Relaxed surfaces of CdO2 (Pa-3)

Miller indices refer to the conventional cell with roughly a = 5.4 Å. A slab's termination, or an adsorbate's site, needn't be the most stable one. Unless it was free, the lattice is the bulk crystal's, which may come from another functional.

A (100) slab (8 Cd and 16 O atoms), relaxed in r2SCAN+rVV10:
24
Lattice="5.2915 0 0 0 5.2915 0 0 0 23.1748" pbc="T T F"
O 2.194 2.157 7.191
O 0.452 4.803 7.191
Cd 0.037 2.643 7.662
Cd 2.609 5.288 7.662
O 4.853 0.413 7.975
O 3.084 3.058 7.975
O 2.211 0.458 9.865
O 0.435 3.104 9.865
Cd 5.275 0.03 10.24
Cd 2.662 2.676 10.24
O 4.866 2.237 10.709
O 3.071 4.883 10.709
O 2.22 2.237 12.465
O 0.426 4.883 12.465
Cd 2.63 0.03 12.935
Cd 0.016 2.676 12.935
O 4.856 0.458 13.31
O 3.081 3.104 13.31
O 2.207 0.413 15.199
O 0.439 3.058 15.199
Cd 2.682 2.643 15.513
Cd 5.255 5.288 15.513
O 4.84 2.157 15.984
O 3.098 4.803 15.984

A (100) slab (12 Cd and 24 O atoms), relaxed in r2SCAN+rVV10 with the first 16 atoms held:
36
Lattice="5.2915 0 0 0 5.2915 0 0 0 28.4664" pbc="T T F"
O 4.863 2.217 10.693
O 3.075 4.863 10.693
O 2.217 2.217 12.482
O 0.429 4.863 12.482
Cd 2.646 0 12.91
Cd 0 2.646 12.91
O 4.863 0.429 13.339
O 3.075 3.075 13.339
O 2.217 0.429 15.127
O 0.429 3.075 15.127
Cd 0 0 15.556
Cd 2.646 2.646 15.556
O 4.863 2.217 15.985
O 3.075 4.863 15.985
O 2.217 2.217 17.773
O 0.429 4.863 17.773
O 2.195 2.138 7.19
O 0.451 4.784 7.19
Cd 0.035 2.623 7.658
Cd 2.611 5.268 7.658
O 4.854 0.394 7.978
O 3.083 3.04 7.978
O 2.209 0.441 9.859
O 0.437 3.087 9.859
Cd 5.281 0.009 10.247
Cd 2.656 2.655 10.247
Cd 2.636 0.009 18.22
Cd 0.01 2.655 18.22
O 4.854 0.441 18.607
O 3.083 3.087 18.607
O 2.208 0.394 20.488
O 0.437 3.04 20.488
Cd 2.681 2.623 20.809
Cd 5.256 5.268 20.809
O 4.84 2.138 21.277
O 3.097 4.784 21.277
